Relaxed structures from a DFT study of Co on Zr's site in ZrO2 (P21/c)

They can include metastable forms and reference structures, such as a clean host or a free molecule. Learned potentials proposed many of the starting structures, and made any amorphous part.

A periodic cell (CoO96Zr47, net moment 5 μB), relaxed in HSE06:
144
Lattice="-4.2653 -10.3944 -5.2491 4.2653 -10.3944 5.2491 -11.1837 5.1972 5.2491" pbc="T T T"
Zr -3.381 -10.204 -3.756
O -4.939 -9.068 -2.754
O -4.468 -6.533 -2.505
O -4.5 -11.728 -2.445
O -7.756 -9.503 -1.85
O -2.567 -4.201 -1.861
O -2.6 -14.699 -1.829
O -2.606 -9.495 -1.843
Zr -6.05 -10.606 -1.515
Zr -6.058 -5.444 -1.536
Zr -3.804 -13.219 -1.077
Zr -8.961 -8.019 -1.1
Zr -3.796 -8.021 -1.107
O -2.091 -17.313 -0.806
O -7.251 -12.093 -0.797
O -2.106 -12.094 -0.781
O -12.407 -6.883 -0.782
O -7.251 -6.911 -0.792
O -2.11 -6.868 -0.78
O -0.216 -19.59 -0.152
O -5.375 -14.34 -0.113
O -0.227 -14.33 -0.119
O -10.523 -9.127 -0.123
O -5.37 -9.13 -0.125
O -0.235 -9.122 -0.127
O -10.526 -3.933 -0.12
O -5.383 -3.935 -0.136
O -0.253 -3.93 -0.118
O -4.93 -11.662 0.146
O -10.066 -6.463 0.116
O -4.923 -6.457 0.124
O -3.031 -3.477 0.733
O -3.044 -13.893 0.801
O -8.188 -8.7 0.781
O -3.039 -8.691 0.787
O -13.349 -3.509 0.783
O -8.194 -3.491 0.791
Zr -1.326 -18.007 1.08
Zr -6.499 -12.779 1.105
Zr -1.343 -12.769 1.092
Zr -11.644 -7.578 1.095
Zr -6.489 -7.571 1.104
Zr -1.335 -7.573 1.099
Zr -11.656 -2.375 1.095
Zr -6.5 -2.369 1.105
Zr -1.28 -2.386 1.158
Zr -4.245 -15.383 1.531
Zr 0.901 -15.368 1.515
Zr -9.397 -10.178 1.526
Zr -4.253 -10.171 1.528
Zr 0.9 -10.184 1.501
Zr -9.403 -4.978 1.525
Zr -4.231 -4.96 1.516
Zr 0.92 -4.976 1.522
Zr -4.251 0.219 1.521
O -2.536 -16.508 1.827
O -7.694 -11.299 1.84
O -2.541 -11.284 1.834
O -12.829 -6.096 1.844
O -7.691 -6.09 1.83
O -2.539 -6.089 1.836
O -7.7 -0.887 1.83
O -2.53 -0.897 1.784
O -5.815 -14.257 2.504
O -0.675 -14.266 2.508
O -10.967 -9.06 2.505
O -5.817 -9.055 2.504
O -0.636 -9.062 2.515
O -10.967 -3.855 2.502
O -5.81 -3.856 2.491
O -0.653 -3.864 2.518
O -5.821 1.34 2.501
O -5.365 -16.923 2.741
O -10.508 -11.722 2.743
O -0.219 -11.737 2.741
O -10.503 -6.527 2.743
O -0.216 -6.533 2.75
O -5.369 -1.325 2.736
O -5.363 -11.726 2.76
O -5.359 -6.522 2.754
O -10.525 -1.317 2.752
O -8.624 -14.674 3.395
O -3.49 -14.705 3.415
O -8.633 -9.491 3.403
O -3.484 -9.487 3.41
O 1.718 -9.519 3.409
O -8.638 -4.295 3.41
O -3.471 -4.276 3.387
O -8.649 0.922 3.41
Zr -6.936 -15.809 3.723
Zr -12.073 -10.617 3.722
Zr -6.939 -10.621 3.736
Zr -1.788 -10.607 3.719
Zr -12.088 -5.413 3.712
Zr -6.935 -5.416 3.724
Zr -1.784 -5.422 3.726
Zr -12.078 -0.208 3.729
Zr -6.955 -0.198 3.718
Zr 0.388 -13.239 4.133
Zr -9.833 -8.015 4.143
Zr -9.844 -2.813 4.145
Zr -4.695 -2.813 4.145
Zr -9.865 -13.245 4.153
Zr -4.693 -13.212 4.153
Zr -4.703 -8.015 4.156
Zr 0.463 -8.01 4.157
Zr -9.885 2.446 4.167
O 2.221 -11.956 4.424
O -8.149 -12.087 4.474
O -2.975 -12.097 4.459
O -8.131 -6.896 4.454
O -2.993 -6.886 4.466
O -8.142 -1.693 4.452
O -6.262 -9.133 5.132
O -1.113 -9.137 5.127
O -6.264 -3.933 5.117
O -10.957 -11.667 5.369
O -5.808 -11.663 5.38
O -0.633 -11.666 5.356
O -10.961 -6.46 5.361
O -5.81 -6.467 5.396
O -0.647 -6.477 5.366
O -10.953 -1.26 5.372
O -5.806 -1.261 5.362
O -10.862 3.789 5.534
O -9.079 -8.702 6.019
O -3.927 -8.696 6.029
O 1.21 -8.69 6.028
O -9.089 -3.487 6.036
O -3.934 -3.505 6.022
O -9.058 1.67 6.027
Zr -2.233 -7.575 6.349
Zr -7.373 -2.367 6.337
Zr -7.393 -7.55 6.375
Zr -5.143 -10.155 6.785
Zr -5.152 -4.978 6.79
O -8.591 -11.286 7.101
O -8.618 -6.102 7.05
O -3.446 -6.109 7.096
O -8.576 -0.9 7.088
O -6.711 -3.828 7.733
O -6.704 -9.021 7.761
O -6.331 -6.443 8.055
Co -7.857 -5.206 8.74

A periodic cell (CoO96Zr47, charge -1, net moment 4 μB), relaxed in HSE06:
144
Lattice="-4.2653 -10.3944 -5.2491 4.2653 -10.3944 5.2491 -11.1837 5.1972 5.2491" pbc="T T T"
Zr -3.387 -10.196 -3.751
O -4.944 -9.064 -2.734
O -4.495 -11.714 -2.466
O -4.469 -6.537 -2.504
O -2.603 -14.689 -1.838
O -7.759 -9.492 -1.834
O -2.605 -9.496 -1.841
O -2.597 -4.301 -1.846
Zr -6.056 -10.614 -1.514
Zr -6.033 -5.411 -1.531
Zr -3.814 -13.213 -1.1
Zr -8.955 -8.011 -1.099
Zr -3.802 -8.024 -1.103
O -2.103 -17.292 -0.79
O -7.262 -12.095 -0.779
O -2.107 -12.094 -0.787
O -12.399 -6.899 -0.792
O -7.246 -6.892 -0.788
O -2.1 -6.898 -0.787
O -0.243 -19.568 -0.113
O -5.379 -14.331 -0.124
O -0.23 -14.331 -0.127
O -10.519 -9.131 -0.126
O -5.375 -9.128 -0.115
O -0.234 -9.128 -0.129
O -0.228 -3.951 -0.125
O -10.523 -3.937 -0.127
O -5.358 -3.919 -0.132
O -4.932 -11.662 0.139
O -10.068 -6.463 0.117
O -4.917 -6.454 0.122
O -3.046 -13.891 0.788
O -8.192 -8.693 0.788
O -3.044 -8.696 0.791
O -13.348 -3.518 0.777
O -8.19 -3.499 0.785
O -3.028 -3.479 0.765
Zr -1.326 -18.007 1.087
Zr -6.505 -12.784 1.104
Zr -1.341 -12.773 1.098
Zr -11.648 -7.578 1.092
Zr -6.487 -7.571 1.099
Zr -1.337 -7.575 1.098
Zr -11.66 -2.384 1.083
Zr -6.483 -2.377 1.092
Zr -1.313 -2.336 1.081
Zr -4.236 -15.381 1.525
Zr 0.897 -15.378 1.519
Zr -9.403 -10.178 1.525
Zr -4.256 -10.175 1.532
Zr 0.902 -10.174 1.513
Zr -9.403 -4.978 1.523
Zr -4.238 -4.955 1.509
Zr 0.903 -4.968 1.518
Zr -4.251 0.221 1.527
O -2.531 -16.492 1.833
O -7.696 -11.294 1.838
O -2.546 -11.293 1.838
O -12.826 -6.093 1.839
O -7.694 -6.095 1.835
O -2.54 -6.087 1.827
O -7.695 -0.894 1.827
O -2.55 -0.891 1.846
O -5.813 -14.262 2.5
O -0.657 -14.251 2.495
O -10.969 -9.059 2.5
O -5.821 -9.057 2.506
O -0.65 -9.059 2.508
O -10.967 -3.861 2.497
O -5.816 -3.862 2.494
O -0.66 -3.853 2.499
O -5.822 1.341 2.498
O -5.362 -16.923 2.74
O -10.516 -11.719 2.749
O -0.214 -11.718 2.745
O -10.502 -6.53 2.746
O -5.363 -6.527 2.75
O -0.216 -6.533 2.746
O -10.516 -1.328 2.744
O -5.37 -1.332 2.744
O -5.369 -11.731 2.755
O -8.633 -14.69 3.405
O -3.481 -14.693 3.411
O -8.64 -9.495 3.41
O -3.487 -9.492 3.411
O 1.713 -9.49 3.395
O -8.637 -4.299 3.406
O -3.482 -4.286 3.396
O -8.648 0.914 3.405
Zr -6.941 -15.816 3.717
Zr -12.082 -10.617 3.721
Zr -6.949 -10.63 3.736
Zr -1.781 -10.613 3.724
Zr -12.089 -5.417 3.713
Zr -6.936 -5.421 3.724
Zr -1.781 -5.414 3.716
Zr -12.077 -0.221 3.724
Zr -6.954 -0.207 3.718
Zr -9.898 -13.267 4.15
Zr 0.521 -13.178 4.14
Zr -9.84 -8.016 4.148
Zr 0.477 -8.023 4.147
Zr -9.842 -2.816 4.143
Zr -4.692 -13.215 4.15
Zr -4.702 -8.018 4.154
Zr -4.699 -2.821 4.153
Zr -9.89 2.434 4.159
O 2.242 -12.067 4.433
O -8.154 -12.104 4.459
O -2.985 -12.092 4.46
O -8.137 -6.898 4.461
O -2.991 -6.889 4.457
O -8.141 -1.697 4.451
O -6.265 -9.138 5.132
O -1.113 -9.129 5.12
O -6.27 -3.939 5.118
O -10.959 -11.671 5.369
O -5.811 -11.667 5.373
O -0.647 -11.652 5.367
O -10.962 -6.464 5.364
O -5.813 -6.471 5.389
O -0.653 -6.464 5.365
O -10.953 -1.271 5.371
O -5.811 -1.266 5.372
O -10.844 3.828 5.493
O -9.086 -8.702 6.032
O -3.928 -8.697 6.027
O 1.205 -8.686 6.037
O -9.087 -3.492 6.023
O -3.942 -3.509 6.034
O -9.057 1.673 6.026
Zr -2.23 -7.569 6.343
Zr -7.391 -7.561 6.377
Zr -7.377 -2.379 6.354
Zr -5.138 -10.166 6.781
Zr -5.179 -4.98 6.804
O -8.581 -11.297 7.084
O -8.627 -6.114 7.059
O -3.449 -6.11 7.093
O -8.585 -0.905 7.09
O -6.708 -3.831 7.734
O -6.709 -9.044 7.754
O -6.33 -6.479 8.031
Co -7.959 -5.4 8.827

A periodic cell (CoO96Zr47, charge -2, net moment 3 μB), relaxed in HSE06:
144
Lattice="-4.2653 -10.3944 -5.2491 4.2653 -10.3944 5.2491 -11.1837 5.1972 5.2491" pbc="T T T"
Zr -3.385 -10.189 -3.75
O -4.947 -9.068 -2.725
O -4.491 -11.715 -2.481
O -4.473 -6.546 -2.506
O -2.605 -14.683 -1.839
O -7.765 -9.498 -1.823
O -2.605 -9.497 -1.838
O -2.614 -4.328 -1.832
Zr -6.054 -10.615 -1.518
Zr -6.031 -5.407 -1.533
Zr -3.817 -13.209 -1.106
Zr -8.956 -8.011 -1.096
Zr -3.804 -8.025 -1.102
O -2.1 -17.283 -0.782
O -7.26 -12.098 -0.784
O -2.112 -12.088 -0.787
O -12.383 -6.906 -0.798
O -7.243 -6.897 -0.792
O -2.097 -6.911 -0.791
O -0.212 -19.51 -0.074
O -5.382 -14.318 -0.128
O -0.236 -14.325 -0.126
O -10.521 -9.133 -0.122
O -5.384 -9.129 -0.113
O -0.225 -9.128 -0.123
O -10.516 -3.937 -0.124
O -5.377 -3.928 -0.118
O -0.229 -3.947 -0.125
O -4.932 -11.657 0.133
O -10.063 -6.462 0.125
O -4.915 -6.46 0.117
O -3.05 -13.887 0.785
O -8.198 -8.685 0.796
O -3.056 -8.696 0.793
O -13.319 -3.525 0.782
O -8.196 -3.49 0.795
O -3.046 -3.5 0.802
Zr -1.323 -18.001 1.085
Zr -6.506 -12.784 1.102
Zr -1.337 -12.77 1.101
Zr -11.651 -7.576 1.094
Zr -6.488 -7.573 1.096
Zr -1.336 -7.585 1.101
Zr -11.65 -2.382 1.091
Zr -6.484 -2.377 1.096
Zr -1.336 -2.335 1.056
Zr -4.236 -15.376 1.524
Zr 0.899 -15.372 1.522
Zr -9.406 -10.175 1.532
Zr -4.258 -10.177 1.534
Zr -9.402 -4.977 1.527
Zr -4.246 -4.969 1.517
Zr 0.9 -4.963 1.517
Zr -4.25 0.226 1.526
Zr 0.942 -10.179 1.564
O -2.532 -16.48 1.834
O -7.694 -11.286 1.834
O -2.56 -11.3 1.839
O -12.826 -6.092 1.839
O -7.688 -6.086 1.826
O -2.542 -6.095 1.83
O -7.695 -0.887 1.827
O -2.557 -0.888 1.854
O -5.808 -14.256 2.501
O -0.667 -14.262 2.489
O -5.827 -9.057 2.505
O -0.716 -9.063 2.497
O -10.968 -9.048 2.503
O -10.964 -3.861 2.503
O -5.82 -3.863 2.503
O -0.665 -3.858 2.499
O -5.823 1.342 2.502
O -5.35 -16.925 2.749
O -0.231 -11.73 2.746
O -5.363 -6.534 2.738
O -0.212 -6.535 2.741
O -10.511 -1.333 2.748
O -10.512 -11.7 2.758
O -5.372 -11.73 2.755
O -10.501 -6.524 2.75
O -5.373 -1.334 2.75
O -8.618 -14.693 3.415
O -3.483 -14.693 3.42
O -8.642 -9.498 3.415
O -3.503 -9.506 3.42
O 1.615 -9.474 3.403
O -8.638 -4.303 3.414
O -3.493 -4.305 3.415
O -8.651 0.911 3.408
Zr -6.933 -15.813 3.718
Zr -12.084 -10.615 3.728
Zr -6.946 -10.623 3.737
Zr -1.779 -10.609 3.721
Zr -12.083 -5.415 3.726
Zr -6.931 -5.422 3.724
Zr -1.777 -5.416 3.716
Zr -12.079 -0.222 3.726
Zr -6.954 -0.208 3.72
Zr 0.477 -8.042 4.135
Zr -9.89 2.441 4.141
Zr -9.881 -13.257 4.154
Zr -4.689 -13.211 4.153
Zr 0.523 -13.177 4.161
Zr -9.84 -8.01 4.157
Zr -4.702 -8.016 4.155
Zr -9.841 -2.82 4.154
Zr -4.697 -2.825 4.159
O -8.127 -6.911 4.442
O -2.985 -6.904 4.448
O -8.144 -12.101 4.461
O -2.987 -12.095 4.462
O 2.173 -12.119 4.477
O -8.136 -1.697 4.451
O -6.257 -9.141 5.13
O -1.119 -9.129 5.128
O -6.27 -3.937 5.121
O -10.95 -11.653 5.371
O -5.805 -11.664 5.375
O -0.66 -11.65 5.376
O -10.965 -6.469 5.368
O -5.806 -6.459 5.351
O -0.67 -6.441 5.375
O -10.952 -1.268 5.371
O -5.807 -1.264 5.377
O -10.863 3.86 5.449
O -9.085 -8.707 6.034
O -3.934 -8.684 6.037
O -9.075 -3.486 6.029
O -3.937 -3.496 6.038
O -9.063 1.685 6.032
O 1.2 -8.673 6.058
Zr -2.225 -7.565 6.343
Zr -7.384 -7.542 6.382
Zr -7.368 -2.379 6.363
Zr -5.142 -10.161 6.784
Zr -5.174 -4.992 6.807
O -8.605 -6.127 7.04
O -8.579 -11.302 7.085
O -3.409 -6.08 7.075
O -8.581 -0.897 7.09
O -6.66 -3.803 7.733
O -6.728 -9.063 7.758
O -6.186 -6.539 7.951
Co -7.849 -5.375 8.918

A periodic cell (CoO96Zr47, net moment 5 μB), relaxed in DD-r2SCAN (20.6% exact exchange):
144
Lattice="-4.2734 -10.3983 -5.2344 4.2734 -10.3983 5.2344 -11.1317 5.1992 5.2344" pbc="T T T"
Zr -3.391 -10.215 -3.745
O -4.944 -9.071 -2.739
O -4.457 -6.538 -2.503
O -4.49 -11.734 -2.443
O -2.618 -14.73 -1.802
O -7.759 -9.53 -1.824
O -2.624 -9.522 -1.817
O -2.58 -4.221 -1.841
Zr -6.039 -10.607 -1.509
Zr -6.047 -5.444 -1.531
Zr -3.8 -13.22 -1.073
Zr -8.942 -8.019 -1.096
Zr -3.793 -8.02 -1.103
O -2.071 -17.346 -0.824
O -7.218 -12.122 -0.811
O -2.087 -12.124 -0.799
O -12.36 -6.91 -0.798
O -7.216 -6.94 -0.809
O -2.093 -6.892 -0.796
O -0.227 -19.605 -0.15
O -5.368 -14.349 -0.106
O -0.236 -14.339 -0.112
O -10.501 -9.134 -0.117
O -5.364 -9.137 -0.117
O -0.244 -9.129 -0.121
O -10.505 -3.938 -0.114
O -5.377 -3.94 -0.128
O -0.263 -3.933 -0.112
O -4.909 -11.667 0.14
O -10.031 -6.465 0.11
O -4.902 -6.459 0.118
O -3.034 -3.462 0.747
O -3.05 -13.876 0.82
O -8.181 -8.681 0.8
O -3.045 -8.673 0.805
O -13.329 -3.489 0.802
O -8.187 -3.47 0.81
Zr -1.318 -18.022 1.076
Zr -6.476 -12.791 1.103
Zr -1.334 -12.781 1.089
Zr -11.607 -7.587 1.093
Zr -6.466 -7.581 1.102
Zr -1.326 -7.583 1.097
Zr -11.619 -2.384 1.092
Zr -6.478 -2.376 1.103
Zr -1.274 -2.391 1.157
Zr -4.229 -15.396 1.526
Zr 0.901 -15.381 1.51
Zr -9.367 -10.189 1.522
Zr -4.237 -10.182 1.525
Zr 0.902 -10.194 1.498
Zr -9.373 -4.987 1.52
Zr -4.216 -4.97 1.513
Zr 0.919 -4.985 1.519
Zr -4.235 0.211 1.519
O -2.506 -16.494 1.802
O -7.649 -11.282 1.816
O -2.509 -11.266 1.809
O -12.772 -6.077 1.819
O -7.645 -6.07 1.804
O -2.508 -6.071 1.813
O -7.654 -0.866 1.805
O -2.504 -0.88 1.767
O -5.797 -14.263 2.504
O -0.672 -14.272 2.507
O -10.935 -9.063 2.504
O -5.8 -9.058 2.504
O -0.633 -9.066 2.514
O -10.935 -3.856 2.501
O -5.792 -3.858 2.492
O -0.65 -3.864 2.518
O -5.803 1.34 2.5
O -5.333 -16.934 2.728
O -10.462 -11.731 2.729
O -5.331 -11.734 2.746
O -0.2 -11.747 2.727
O -10.457 -6.534 2.729
O -5.327 -6.528 2.741
O -0.197 -6.54 2.736
O -10.478 -1.321 2.738
O -5.337 -1.33 2.724
O -8.603 -14.703 3.406
O -3.484 -14.736 3.426
O 1.71 -9.551 3.42
O -8.615 -9.521 3.414
O -3.479 -9.516 3.422
O -8.619 -4.323 3.422
O -3.464 -4.301 3.397
O -8.629 0.896 3.421
Zr -6.901 -15.812 3.713
Zr -12.024 -10.618 3.712
Zr -6.905 -10.622 3.726
Zr -1.768 -10.608 3.709
Zr -12.04 -5.411 3.702
Zr -6.9 -5.414 3.714
Zr -1.763 -5.422 3.717
Zr -12.029 -0.204 3.718
Zr -6.92 -0.195 3.708
Zr -9.825 -13.246 4.141
Zr -4.666 -13.214 4.142
Zr 0.397 -13.243 4.122
Zr -9.792 -8.014 4.13
Zr -4.677 -8.014 4.145
Zr 0.479 -8.014 4.144
Zr -9.803 -2.81 4.134
Zr -4.668 -2.811 4.135
Zr -9.842 2.449 4.156
O -8.094 -12.117 4.442
O -2.933 -12.128 4.426
O 2.243 -11.976 4.391
O -8.072 -6.926 4.418
O -2.952 -6.913 4.435
O -8.085 -1.72 4.418
O -6.234 -9.14 5.125
O -1.098 -9.145 5.119
O -6.235 -3.939 5.11
O -10.899 -11.671 5.348
O -0.604 -11.67 5.337
O -10.902 -6.462 5.34
O -0.618 -6.479 5.345
O -5.764 -1.261 5.342
O -5.764 -11.667 5.359
O -5.766 -6.47 5.377
O -10.896 -1.258 5.35
O -10.809 3.792 5.512
O -9.048 -8.682 6.02
O -3.91 -8.678 6.032
O 1.213 -8.674 6.032
O -9.06 -3.465 6.04
O -3.917 -3.487 6.027
O -9.026 1.69 6.031
Zr -2.2 -7.585 6.331
Zr -7.329 -2.375 6.32
Zr -7.348 -7.559 6.356
Zr -5.105 -10.167 6.765
Zr -5.115 -4.986 6.773
O -8.544 -6.076 7.005
O -8.509 -0.879 7.048
O -8.524 -11.269 7.062
O -3.395 -6.092 7.058
O -6.662 -9.023 7.745
O -6.673 -3.83 7.718
O -6.284 -6.445 8.034
Co -7.798 -5.205 8.71

A periodic cell (CoO96Zr47, charge -1, net moment 4 μB), relaxed in DD-r2SCAN (20.6% exact exchange):
144
Lattice="-4.2734 -10.3983 -5.2344 4.2734 -10.3983 5.2344 -11.1317 5.1992 5.2344" pbc="T T T"
Zr -3.394 -10.207 -3.738
O -4.949 -9.065 -2.718
O -4.486 -11.72 -2.463
O -4.459 -6.542 -2.5
O -2.621 -14.72 -1.809
O -7.762 -9.519 -1.806
O -2.623 -9.524 -1.812
O -2.613 -4.325 -1.819
Zr -6.044 -10.615 -1.506
Zr -6.019 -5.407 -1.523
Zr -3.81 -13.213 -1.095
Zr -8.935 -8.009 -1.093
Zr -3.798 -8.022 -1.098
O -2.084 -17.323 -0.805
O -7.23 -12.123 -0.792
O -2.088 -12.124 -0.804
O -12.35 -6.925 -0.807
O -7.212 -6.918 -0.803
O -2.08 -6.924 -0.803
O -0.253 -19.586 -0.111
O -5.372 -14.339 -0.115
O -0.238 -14.34 -0.118
O -10.496 -9.137 -0.117
O -5.368 -9.135 -0.105
O -0.242 -9.135 -0.12
O -0.235 -3.954 -0.116
O -10.503 -3.941 -0.117
O -5.35 -3.922 -0.123
O -4.911 -11.666 0.135
O -10.031 -6.463 0.113
O -4.895 -6.455 0.119
O -3.052 -13.873 0.809
O -8.183 -8.673 0.809
O -3.05 -8.676 0.812
O -13.329 -3.493 0.8
O -8.182 -3.478 0.805
O -3.031 -3.458 0.782
Zr -1.319 -18.02 1.086
Zr -6.482 -12.795 1.104
Zr -1.331 -12.784 1.098
Zr -11.609 -7.587 1.091
Zr -6.464 -7.579 1.099
Zr -1.328 -7.584 1.097
Zr -11.622 -2.39 1.083
Zr -6.459 -2.385 1.091
Zr -1.304 -2.338 1.076
Zr -4.219 -15.392 1.522
Zr 0.897 -15.39 1.517
Zr -9.372 -10.188 1.523
Zr -4.24 -10.185 1.53
Zr 0.904 -10.184 1.511
Zr -9.372 -4.986 1.521
Zr -4.221 -4.962 1.507
Zr 0.903 -4.975 1.516
Zr -4.235 0.215 1.525
O -2.5 -16.477 1.81
O -7.651 -11.276 1.815
O -2.515 -11.274 1.815
O -12.766 -6.073 1.815
O -7.648 -6.074 1.812
O -2.509 -6.067 1.803
O -7.65 -0.872 1.804
O -2.522 -0.872 1.828
O -5.795 -14.267 2.502
O -0.653 -14.254 2.497
O -10.936 -9.063 2.502
O -5.803 -9.06 2.509
O -0.646 -9.062 2.51
O -10.935 -3.861 2.498
O -5.799 -3.862 2.497
O -0.656 -3.852 2.5
O -5.803 1.343 2.499
O -5.33 -16.932 2.728
O -10.469 -11.732 2.737
O -5.337 -11.738 2.744
O -0.195 -11.723 2.732
O -10.455 -6.537 2.733
O -5.329 -6.531 2.739
O -0.197 -6.539 2.734
O -10.47 -1.331 2.733
O -5.337 -1.336 2.733
O -8.612 -14.717 3.418
O -3.475 -14.723 3.423
O -8.621 -9.525 3.423
O -3.482 -9.519 3.424
O 1.711 -9.514 3.404
O -8.618 -4.325 3.42
O -3.475 -4.309 3.407
O -8.627 0.89 3.417
Zr -6.905 -15.817 3.709
Zr -12.033 -10.618 3.713
Zr -6.914 -10.629 3.728
Zr -1.761 -10.613 3.716
Zr -12.04 -5.415 3.705
Zr -6.901 -5.419 3.717
Zr -1.76 -5.411 3.707
Zr -12.028 -0.216 3.716
Zr -6.919 -0.203 3.71
Zr -9.856 -13.267 4.142
Zr -4.665 -13.216 4.141
Zr 0.542 -13.173 4.131
Zr -9.799 -8.015 4.138
Zr -4.675 -8.016 4.145
Zr 0.489 -8.022 4.137
Zr -9.801 -2.812 4.134
Zr -4.672 -2.818 4.145
Zr -9.846 2.438 4.149
O -8.099 -12.132 4.43
O -2.944 -12.12 4.429
O 2.269 -12.084 4.403
O -8.079 -6.927 4.428
O -2.951 -6.914 4.428
O -8.084 -1.722 4.421
O -6.236 -9.144 5.126
O -1.098 -9.135 5.114
O -6.241 -3.943 5.115
O -0.618 -11.654 5.347
O -10.904 -6.466 5.345
O -0.623 -6.465 5.346
O -10.902 -11.675 5.351
O -5.767 -11.67 5.354
O -5.77 -6.472 5.372
O -10.895 -1.27 5.352
O -5.768 -1.266 5.353
O -10.783 3.831 5.474
O -9.056 -8.68 6.038
O -3.91 -8.678 6.031
O 1.208 -8.668 6.041
O -9.057 -3.469 6.028
O -3.925 -3.489 6.041
O -9.022 1.693 6.031
Zr -2.199 -7.578 6.327
Zr -7.333 -2.387 6.339
Zr -7.347 -7.569 6.363
Zr -5.1 -10.176 6.764
Zr -5.142 -4.989 6.79
O -8.513 -11.277 7.046
O -8.554 -6.087 7.018
O -3.398 -6.091 7.058
O -8.518 -0.884 7.054
O -6.667 -9.044 7.741
O -6.678 -3.841 7.727
O -6.278 -6.479 8.012
Co -7.888 -5.38 8.796

A periodic cell (CoO96Zr47, charge -2, net moment 3 μB), relaxed in DD-r2SCAN (20.6% exact exchange):
144
Lattice="-4.2734 -10.3983 -5.2344 4.2734 -10.3983 5.2344 -11.1317 5.1992 5.2344" pbc="T T T"
Zr -3.391 -10.199 -3.74
O -4.951 -9.071 -2.711
O -4.481 -11.723 -2.482
O -4.463 -6.551 -2.505
O -2.623 -14.715 -1.811
O -7.768 -9.528 -1.796
O -2.622 -9.526 -1.811
O -2.632 -4.355 -1.804
Zr -6.041 -10.616 -1.513
Zr -6.018 -5.406 -1.528
Zr -3.812 -13.21 -1.103
Zr -8.936 -8.01 -1.093
Zr -3.799 -8.024 -1.098
O -2.079 -17.315 -0.801
O -7.225 -12.128 -0.801
O -2.091 -12.118 -0.805
O -12.334 -6.934 -0.815
O -7.209 -6.925 -0.81
O -2.077 -6.939 -0.81
O -0.22 -19.522 -0.071
O -5.374 -14.327 -0.121
O -0.243 -14.334 -0.119
O -10.498 -9.139 -0.115
O -5.376 -9.136 -0.106
O -0.232 -9.135 -0.116
O -0.235 -3.951 -0.117
O -10.495 -3.942 -0.117
O -5.37 -3.934 -0.111
O -4.91 -11.661 0.126
O -10.026 -6.463 0.118
O -4.893 -6.461 0.111
O -3.056 -13.869 0.804
O -8.189 -8.665 0.816
O -3.062 -8.676 0.812
O -13.298 -3.5 0.802
O -8.188 -3.468 0.814
O -3.053 -3.475 0.82
Zr -1.315 -18.015 1.082
Zr -6.482 -12.795 1.099
Zr -1.328 -12.781 1.098
Zr -11.612 -7.584 1.092
Zr -6.464 -7.581 1.094
Zr -1.326 -7.594 1.098
Zr -11.611 -2.389 1.088
Zr -6.459 -2.385 1.093
Zr -1.326 -2.34 1.051
Zr -4.219 -15.389 1.519
Zr 0.901 -15.384 1.519
Zr -9.374 -10.185 1.528
Zr -4.242 -10.187 1.53
Zr -9.37 -4.985 1.523
Zr -4.229 -4.977 1.513
Zr 0.901 -4.972 1.514
Zr -4.234 0.22 1.522
Zr 0.947 -10.189 1.561
O -2.5 -16.463 1.808
O -7.647 -11.267 1.809
O -2.529 -11.281 1.814
O -12.766 -6.072 1.814
O -7.641 -6.064 1.801
O -2.51 -6.074 1.803
O -7.647 -0.865 1.802
O -2.526 -0.866 1.829
O -5.789 -14.261 2.501
O -0.662 -14.266 2.49
O -10.934 -9.051 2.504
O -5.808 -9.06 2.505
O -0.71 -9.064 2.497
O -10.931 -3.861 2.502
O -5.801 -3.863 2.503
O -0.662 -3.857 2.497
O -5.804 1.344 2.502
O -5.318 -16.935 2.735
O -10.464 -11.71 2.744
O -5.339 -11.738 2.741
O -0.212 -11.737 2.732
O -10.454 -6.53 2.736
O -5.329 -6.54 2.724
O -0.193 -6.541 2.727
O -10.463 -1.337 2.734
O -5.338 -1.338 2.737
O -8.597 -14.722 3.427
O -3.478 -14.725 3.431
O -8.623 -9.528 3.427
O -3.497 -9.535 3.431
O 1.608 -9.508 3.417
O -8.618 -4.331 3.427
O -3.487 -4.332 3.426
O -8.628 0.886 3.419
Zr -6.898 -15.816 3.707
Zr -12.034 -10.615 3.718
Zr -6.91 -10.623 3.727
Zr -1.759 -10.609 3.711
Zr -12.033 -5.413 3.716
Zr -6.896 -5.42 3.715
Zr -1.756 -5.414 3.706
Zr -12.029 -0.217 3.716
Zr -6.917 -0.206 3.711
Zr -9.84 -13.257 4.142
Zr -4.661 -13.213 4.141
Zr 0.536 -13.177 4.148
Zr -9.797 -8.009 4.146
Zr -4.674 -8.015 4.143
Zr 0.491 -8.044 4.124
Zr -9.798 -2.816 4.143
Zr -4.67 -2.822 4.148
Zr -9.844 2.443 4.13
O -8.086 -12.129 4.428
O -2.944 -12.125 4.429
O 2.204 -12.146 4.44
O -8.067 -6.942 4.407
O -2.942 -6.931 4.415
O -8.077 -1.725 4.418
O -6.228 -9.147 5.123
O -1.104 -9.136 5.121
O -6.24 -3.941 5.115
O -10.904 -6.47 5.348
O -5.761 -6.46 5.331
O -10.893 -1.267 5.349
O -10.891 -11.656 5.35
O -5.76 -11.667 5.354
O -0.63 -11.654 5.354
O -0.639 -6.444 5.352
O -5.762 -1.264 5.356
O -10.809 3.869 5.421
O -9.053 -8.685 6.04
O -3.916 -8.665 6.041
O -9.046 -3.461 6.035
O -3.92 -3.476 6.042
O -9.03 1.708 6.037
O 1.202 -8.654 6.063
Zr -2.193 -7.573 6.325
Zr -7.322 -2.388 6.347
Zr -7.336 -7.552 6.364
Zr -5.102 -10.172 6.765
Zr -5.137 -5 6.791
O -8.509 -11.281 7.045
O -8.527 -6.098 6.996
O -3.358 -6.061 7.037
O -8.511 -0.874 7.05
O -6.684 -9.066 7.743
O -6.623 -3.809 7.721
O -6.133 -6.546 7.926
Co -7.785 -5.376 8.895
